Relaxed structures: I41/amd Sn(110) on Cmcm ZrTe5(010)

9 cells of Sn(110) on 2 of ZrTe5(010), with [1-10] along [100]; the film is strained by −2.7% and −4.5% in the plane and +3.1% along its normal. The learned potential PET-MAD placed the film on the substrate, for up to three pairs of terminations. DFT then relaxed up to 6 Å on each side of the interface, with the rest of the substrate held and the rest of the film rigid, and the same atoms of each slab alone.

The interface (Sn54Te40Zr8), relaxed in r2SCAN+rVV10:
102
Lattice="-8.0318 0 0 -4.0159 -13.6843 0 0 0 40.32" pbc="T T F"
Te -10.045 -11.649 7.32
Te -6.029 -11.649 7.32
Te -10.048 -8.892 7.311
Te -6.032 -8.892 7.311
Te -8.034 -3.412 8.716
Te -4.018 -3.412 8.716
Zr -8.038 -10.261 9.009
Zr -4.022 -10.261 9.009
Te -6.029 -5.971 9.405
Te -2.013 -5.971 9.405
Te -6.031 -0.87 9.407
Te -2.015 -0.87 9.407
Te -8.035 -12.795 10.586
Te -4.019 -12.795 10.586
Te -8.037 -7.728 10.581
Te -4.021 -7.728 10.581
Zr -6.022 -3.42 10.947
Zr -2.006 -3.42 10.947
Te -10.045 -10.253 11.233
Te -6.029 -10.253 11.233
Te -8.032 -4.8 12.637
Te -4.016 -4.8 12.637
Te -8.032 -2.042 12.637
Te -4.016 -2.042 12.637
Te -8.032 -11.642 14.69
Te -4.016 -11.642 14.69
Te -8.032 -8.884 14.69
Te -4.016 -8.884 14.69
Zr -10.037 -10.253 16.32
Zr -6.024 -10.257 16.326
Te -6.025 -3.387 16.549
Te -2.002 -3.415 16.558
Te -7.967 -5.886 16.985
Te -3.946 -5.887 16.962
Te -8.087 -0.911 16.982
Te -4.07 -0.926 16.965
Te -6.048 -7.807 17.947
Te -9.997 -12.681 17.954
Te -5.987 -12.693 17.967
Te -10.069 -7.808 17.961
Te -8.035 -10.264 18.592
Te -4.008 -10.232 18.591
Zr -8.021 -3.388 18.831
Zr -4.02 -3.412 18.769
Te -6.031 -5.198 20.165
Te -2.001 -5.196 20.236
Te -6.043 -1.565 20.197
Te -2.019 -1.592 20.238
Sn -8.198 -3.283 22.08
Sn -8.038 -12.418 22.389
Sn -4.002 -10.885 22.416
Sn -4.142 -4.796 22.37
Sn -4.094 -1.839 22.432
Sn -8.124 -9.369 22.452
Sn -4.024 -7.819 22.492
Sn -8.021 -6.424 22.604
Sn -7.997 -0.205 22.591
Sn -6.199 -11.04 24.406
Sn -10.112 -12.547 24.507
Sn -10.212 -9.555 24.521
Sn -6.136 -8.025 24.55
Sn -2.2 -6.506 24.588
Sn -2.14 -0.399 24.59
Sn -6.207 -4.957 24.655
Sn -2.076 -3.453 24.65
Sn -6.2 -1.919 24.679
Sn -4.25 -12.185 26.703
Sn -8.228 -10.665 26.721
Sn -8.267 -7.614 26.702
Sn -4.259 -6.105 26.697
Sn -8.253 -4.586 26.744
Sn -4.194 -3.082 26.7
Sn -8.268 -1.546 26.73
Sn -4.26 -0.038 26.707
Sn -4.21 -9.164 26.761
Sn -6.282 -12.764 28.831
Sn -10.297 -11.244 28.831
Sn -6.282 -9.724 28.831
Sn -10.297 -8.203 28.831
Sn -6.282 -6.683 28.831
Sn -2.266 -5.162 28.831
Sn -6.282 -3.642 28.831
Sn -2.266 -2.121 28.831
Sn -6.282 -0.601 28.831
Sn -4.272 -13.537 31.019
Sn -8.288 -12.017 31.019
Sn -4.272 -10.496 31.019
Sn -8.288 -8.976 31.019
Sn -4.272 -7.456 31.019
Sn -8.288 -5.935 31.019
Sn -4.272 -4.415 31.019
Sn -8.288 -2.894 31.019
Sn -4.272 -1.374 31.019
Sn -10.297 -12.772 33.089
Sn -6.281 -11.252 33.089
Sn -10.297 -9.731 33.089
Sn -6.281 -8.211 33.089
Sn -2.265 -6.69 33.089
Sn -6.281 -5.17 33.089
Sn -2.265 -3.649 33.089
Sn -6.281 -2.129 33.089
Sn -2.265 -0.608 33.089

The strained slab of I41/amd Sn(110) alone (Sn54), relaxed in r2SCAN+rVV10:
54
Lattice="-8.0318 0 0 -4.0159 -13.6843 0 0 0 24" pbc="T T F"
Sn -8.038 -12.377 6.714
Sn -4.021 -10.857 6.713
Sn -8.037 -9.335 6.713
Sn -4.021 -7.814 6.714
Sn -8.037 -6.294 6.713
Sn -4.021 -4.773 6.714
Sn -8.036 -3.254 6.714
Sn -4.021 -1.733 6.714
Sn -8.038 -0.213 6.713
Sn -10.2 -12.512 8.713
Sn -6.184 -10.992 8.714
Sn -10.2 -9.471 8.714
Sn -6.184 -7.95 8.714
Sn -2.168 -6.429 8.714
Sn -6.183 -4.909 8.714
Sn -2.168 -3.389 8.714
Sn -6.183 -1.869 8.713
Sn -2.169 -0.348 8.714
Sn -4.219 -12.217 10.964
Sn -8.235 -10.696 10.964
Sn -4.219 -9.175 10.964
Sn -8.235 -7.655 10.964
Sn -4.219 -6.135 10.964
Sn -8.234 -4.614 10.963
Sn -4.219 -3.094 10.963
Sn -8.234 -1.573 10.963
Sn -4.219 -0.053 10.964
Sn -6.31 -12.579 13.037
Sn -10.326 -11.058 13.037
Sn -6.31 -9.538 13.037
Sn -10.326 -8.017 13.037
Sn -6.31 -6.497 13.037
Sn -2.294 -4.976 13.037
Sn -6.31 -3.456 13.037
Sn -2.294 -1.935 13.037
Sn -6.31 -0.415 13.037
Sn -4.301 -13.351 15.225
Sn -8.316 -11.831 15.225
Sn -4.301 -10.31 15.225
Sn -8.316 -8.79 15.225
Sn -4.301 -7.27 15.225
Sn -8.316 -5.749 15.225
Sn -4.301 -4.229 15.225
Sn -8.316 -2.708 15.225
Sn -4.301 -1.188 15.225
Sn -10.326 -12.586 17.294
Sn -6.31 -11.066 17.294
Sn -10.326 -9.545 17.294
Sn -6.31 -8.025 17.294
Sn -2.294 -6.504 17.294
Sn -6.31 -4.984 17.294
Sn -2.294 -3.463 17.294
Sn -6.31 -1.943 17.294
Sn -2.294 -0.422 17.294
